Relaxed structures: P4/mmm BaNb7O9(001) on Fm-3m Cu(111)

3 cells of BaNb7O9(001) on 10 of Cu(111), with [100] along [1-21]; the film is strained by +4.3% and +0.4% in the plane and −1.2% along its normal. The learned potential PET-MAD placed the film on the substrate, for up to three pairs of terminations. DFT then relaxed up to 6 Å on each side of the interface, with the rest of the substrate held and the rest of the film rigid, and the same atoms of each slab alone.

The interface (3 Ba, 60 Cu, 21 Nb and 27 O atoms), relaxed in r2SCAN+rVV10:
111
Lattice="0 4.3716 0 -12.6197 0 0 0 0 35.84" pbc="T T F"
Cu -11.357 0.724 6.531
Cu -8.833 0.724 6.531
Cu -6.309 0.724 6.531
Cu -3.785 0.724 6.531
Cu -1.261 0.724 6.531
Cu -10.095 2.909 6.531
Cu -7.571 2.909 6.531
Cu -5.047 2.909 6.531
Cu -2.523 2.909 6.531
Cu 0.001 2.909 6.531
Cu -10.096 1.452 8.558
Cu -7.572 1.452 8.558
Cu -5.048 1.452 8.558
Cu -2.524 1.452 8.558
Cu 0 1.452 8.558
Cu -11.358 3.638 8.558
Cu -8.834 3.638 8.558
Cu -6.31 3.638 8.558
Cu -3.786 3.638 8.558
Cu -1.262 3.638 8.558
Cu -12.615 0.002 10.591
Cu -10.091 0.002 10.591
Cu -7.567 0.002 10.591
Cu -5.043 0.002 10.591
Cu -2.519 0.002 10.591
Cu -11.353 2.188 10.591
Cu -8.829 2.188 10.591
Cu -6.305 2.188 10.591
Cu -3.781 2.188 10.591
Cu -1.257 2.188 10.591
Cu -8.819 0.731 12.649
Cu -3.781 0.743 12.635
Cu -10.092 2.927 12.626
Cu -7.56 2.897 12.643
Cu -5.055 2.919 12.632
Cu -2.507 2.919 12.632
Cu -0.002 2.896 12.644
Cu -11.363 0.73 12.651
Cu -6.312 0.718 12.671
Cu -1.25 0.717 12.671
Cu -10.091 1.47 14.643
Cu -3.781 3.637 14.628
Cu -5.051 1.462 14.68
Cu -2.51 1.463 14.677
Cu -11.377 3.613 14.664
Cu -8.806 3.616 14.66
Cu -6.33 3.593 14.723
Cu -1.229 3.592 14.722
Cu -7.557 1.428 14.765
Cu -0.004 1.426 14.772
Cu -10.091 4.368 16.567
Cu -5.044 4.361 16.627
Cu -2.516 4.362 16.62
Cu -11.328 2.178 16.744
Cu -8.851 2.179 16.735
Cu -3.78 2.186 16.669
Cu -12.587 4.346 16.824
Cu -7.594 4.346 16.812
Cu -6.28 2.169 16.902
Cu -1.283 2.17 16.899
O -10.116 2.158 19.181
O -5.931 2.156 19.172
O -1.675 2.157 19.172
O -12.221 4.335 19.164
Nb -10.113 4.332 19.161
O -8.006 4.335 19.166
Nb -5.898 4.339 19.176
O -3.804 4.334 19.203
Nb -1.711 4.337 19.175
Nb -10.114 2.14 21.17
Nb -5.909 2.14 21.173
Nb -1.7 2.141 21.173
Nb -12.218 4.336 21.185
Nb -8.01 4.336 21.186
Nb -3.804 4.338 21.205
O -12.217 2.154 21.271
O -8.011 2.154 21.272
O -3.804 2.154 21.284
O -10.114 2.159 23.32
O -5.909 2.16 23.317
O -1.699 2.16 23.317
O -12.217 4.33 23.312
Nb -10.114 4.345 23.313
O -8.012 4.33 23.312
Nb -5.91 4.347 23.312
O -3.804 4.329 23.324
Nb -1.698 4.346 23.312
Nb -10.114 2.126 25.415
Nb -5.907 2.126 25.415
Nb -1.701 2.126 25.415
O -12.219 2.173 25.359
O -8.013 2.173 25.359
O -3.806 2.173 25.359
Nb -12.216 4.364 25.411
Nb -8.009 4.364 25.411
Nb -3.803 4.364 25.411
Nb -10.116 4.364 27.386
Nb -5.909 4.364 27.386
Nb -1.702 4.364 27.386
O -10.115 2.176 27.505
O -5.909 2.176 27.505
O -1.702 2.176 27.505
O -12.221 4.354 27.504
O -8.014 4.354 27.504
O -3.808 4.354 27.504
Ba -12.22 2.171 29.248
Ba -8.013 2.171 29.248
Ba -3.806 2.171 29.248
O -10.122 0.013 29.397
O -5.916 0.013 29.397
O -1.709 0.013 29.397

The strained slab of P4/mmm BaNb7O9(001) alone (3 Ba, 21 Nb and 27 O atoms), relaxed in r2SCAN+rVV10:
51
Lattice="0 4.3716 0 -12.6197 0 0 0 0 24" pbc="T T F"
O -10.111 2.147 6.912
O -5.904 2.146 6.912
O -1.698 2.148 6.912
O -12.214 4.337 6.904
O -8.008 4.337 6.905
O -3.801 4.337 6.905
Nb -10.109 4.345 7.019
Nb -5.903 4.347 7.02
Nb -1.696 4.344 7.019
Nb -10.11 2.149 8.9
Nb -5.904 2.148 8.9
Nb -1.697 2.149 8.9
Nb -12.214 4.339 8.927
Nb -8.007 4.339 8.928
Nb -3.8 4.339 8.928
O -12.214 2.154 9.037
O -8.007 2.154 9.037
O -3.801 2.154 9.037
O -10.111 2.162 11.062
O -5.905 2.162 11.062
O -1.698 2.162 11.062
O -12.214 4.333 11.059
Nb -10.111 4.348 11.087
O -8.007 4.333 11.059
Nb -5.904 4.349 11.087
O -3.801 4.333 11.059
Nb -1.697 4.348 11.087
O -12.216 2.173 13.102
O -8.009 2.173 13.102
O -3.802 2.173 13.102
Nb -10.11 2.125 13.158
Nb -5.904 2.125 13.158
Nb -1.697 2.125 13.158
Nb -12.212 4.363 13.154
Nb -8.006 4.363 13.154
Nb -3.799 4.363 13.154
Nb -10.112 4.363 15.129
Nb -5.905 4.363 15.129
Nb -1.699 4.363 15.129
O -10.111 2.175 15.248
O -5.905 2.175 15.248
O -1.698 2.175 15.248
O -12.217 4.353 15.247
O -8.01 4.353 15.247
O -3.804 4.353 15.247
Ba -12.216 2.17 16.991
Ba -8.009 2.17 16.991
Ba -3.803 2.17 16.991
O -10.118 0.013 17.141
O -5.912 0.013 17.141
O -1.705 0.013 17.141

The interface (3 Ba, 60 Cu, 21 Nb and 27 O atoms), relaxed in r2SCAN+rVV10:
111
Lattice="0 4.3716 0 -12.6197 0 0 0 0 38.4" pbc="T T F"
Cu -11.357 0.724 7.47
Cu -8.833 0.724 7.47
Cu -6.309 0.724 7.47
Cu -3.785 0.724 7.47
Cu -1.261 0.724 7.47
Cu -10.095 2.909 7.47
Cu -7.571 2.909 7.47
Cu -5.047 2.909 7.47
Cu -2.523 2.909 7.47
Cu 0.001 2.909 7.47
Cu -10.096 1.452 9.498
Cu -7.572 1.452 9.498
Cu -5.048 1.452 9.498
Cu -2.524 1.452 9.498
Cu 0 1.452 9.498
Cu -11.358 3.638 9.498
Cu -8.834 3.638 9.498
Cu -6.31 3.638 9.498
Cu -3.786 3.638 9.498
Cu -1.262 3.638 9.498
Cu -12.615 0.002 11.53
Cu -10.091 0.002 11.53
Cu -7.567 0.002 11.53
Cu -5.043 0.002 11.53
Cu -2.519 0.002 11.53
Cu -11.353 2.188 11.53
Cu -8.829 2.188 11.53
Cu -6.305 2.188 11.53
Cu -3.781 2.188 11.53
Cu -1.257 2.188 11.53
Cu -11.352 0.727 13.589
Cu -8.828 0.723 13.589
Cu -6.307 0.726 13.588
Cu -3.779 0.726 13.589
Cu -1.258 0.723 13.589
Cu -12.614 2.908 13.577
Cu -10.091 2.908 13.577
Cu -7.566 2.908 13.579
Cu -5.042 2.909 13.576
Cu -2.519 2.908 13.579
Cu -10.082 1.448 15.639
Cu -5.042 1.446 15.636
Cu -0.003 1.448 15.639
Cu -7.573 1.454 15.642
Cu -2.512 1.454 15.643
Cu -11.353 3.624 15.614
Cu -8.832 3.614 15.623
Cu -6.299 3.622 15.617
Cu -3.785 3.622 15.618
Cu -1.253 3.614 15.624
Cu -12.615 4.339 17.635
Cu -10.09 4.339 17.635
Cu -7.567 4.339 17.613
Cu -2.517 4.34 17.613
Cu -11.353 2.156 17.664
Cu -6.305 2.156 17.69
Cu -3.781 2.155 17.691
Cu -5.043 4.339 17.651
Cu -8.832 2.156 17.754
Cu -1.254 2.156 17.755
Ba -11.353 4.306 20.758
Ba -7.152 4.302 20.76
Ba -2.933 4.308 20.76
O -9.233 2.271 20.853
O -5.04 2.288 20.859
O -0.848 2.267 20.853
O -5.044 0.002 22.737
O -11.352 2.116 22.743
O -7.144 2.114 22.748
O -2.939 2.114 22.748
O -9.252 4.367 22.735
O -0.834 4.365 22.735
Nb -9.248 2.152 22.782
Nb -5.043 2.153 22.78
Nb -0.836 2.152 22.782
Nb -11.353 2.175 24.835
Nb -7.147 2.178 24.836
Nb -2.94 2.177 24.835
Nb -9.249 4.303 24.811
Nb -5.043 4.303 24.813
Nb -0.837 4.304 24.811
O -11.352 4.343 24.851
O -7.146 4.344 24.852
O -2.939 4.344 24.852
O -11.354 2.136 26.923
O -7.147 2.136 26.923
O -2.941 2.136 26.923
Nb -9.248 2.169 26.884
Nb -5.041 2.169 26.884
Nb -0.835 2.169 26.884
O -9.251 4.349 26.915
O -5.045 4.349 26.915
O -0.838 4.349 26.915
O -11.353 4.338 28.95
O -7.147 4.338 28.95
O -2.94 4.338 28.95
Nb -11.355 2.159 29.082
Nb -7.148 2.159 29.082
Nb -2.942 2.159 29.082
Nb -9.248 4.291 29.096
Nb -5.041 4.291 29.096
Nb -0.835 4.291 29.096
Nb -9.246 2.174 30.98
Nb -5.039 2.174 30.98
Nb -0.833 2.174 30.98
O -11.355 2.142 31.111
O -7.149 2.142 31.111
O -2.942 2.142 31.111
O -9.252 4.324 31.094
O -5.046 4.324 31.094
O -0.839 4.324 31.094

The strained slab of P4/mmm BaNb7O9(001) alone (3 Ba, 21 Nb and 27 O atoms), relaxed in r2SCAN+rVV10:
51
Lattice="0 4.3716 0 -12.6197 0 0 0 0 24" pbc="T T F"
O -9.246 2.254 6.833
O -5.04 2.254 6.833
O -0.834 2.255 6.833
Ba -11.347 4.307 7.011
Ba -7.141 4.308 7.01
Ba -2.933 4.307 7.01
O -11.348 2.167 8.769
Nb -9.245 2.178 8.847
O -7.142 2.167 8.77
Nb -5.038 2.178 8.847
O -2.935 2.167 8.769
Nb -0.832 2.178 8.847
O -9.245 4.37 8.763
O -5.038 4.37 8.763
O -0.832 4.37 8.763
Nb -11.348 2.183 10.869
Nb -7.142 2.183 10.869
Nb -2.935 2.184 10.869
Nb -9.244 4.345 10.852
Nb -5.038 4.345 10.852
Nb -0.831 4.345 10.852
O -11.348 4.362 10.881
O -7.141 4.362 10.881
O -2.935 4.362 10.881
Nb -9.243 2.19 12.917
Nb -5.036 2.19 12.917
Nb -0.83 2.19 12.917
O -9.247 4.371 12.947
O -5.04 4.371 12.947
O -0.834 4.371 12.947
O -11.349 2.158 12.955
O -7.142 2.158 12.955
O -2.936 2.158 12.955
O -11.349 4.359 14.983
O -7.142 4.359 14.983
O -2.936 4.359 14.983
Nb -11.35 2.18 15.115
Nb -7.144 2.18 15.115
Nb -2.937 2.18 15.115
Nb -9.243 4.312 15.129
Nb -5.037 4.312 15.129
Nb -0.83 4.312 15.129
Nb -9.241 2.195 17.013
Nb -5.035 2.195 17.013
Nb -0.828 2.195 17.013
O -11.351 2.163 17.143
O -7.144 2.163 17.143
O -2.938 2.163 17.143
O -9.248 4.346 17.127
O -5.041 4.346 17.127
O -0.835 4.346 17.127
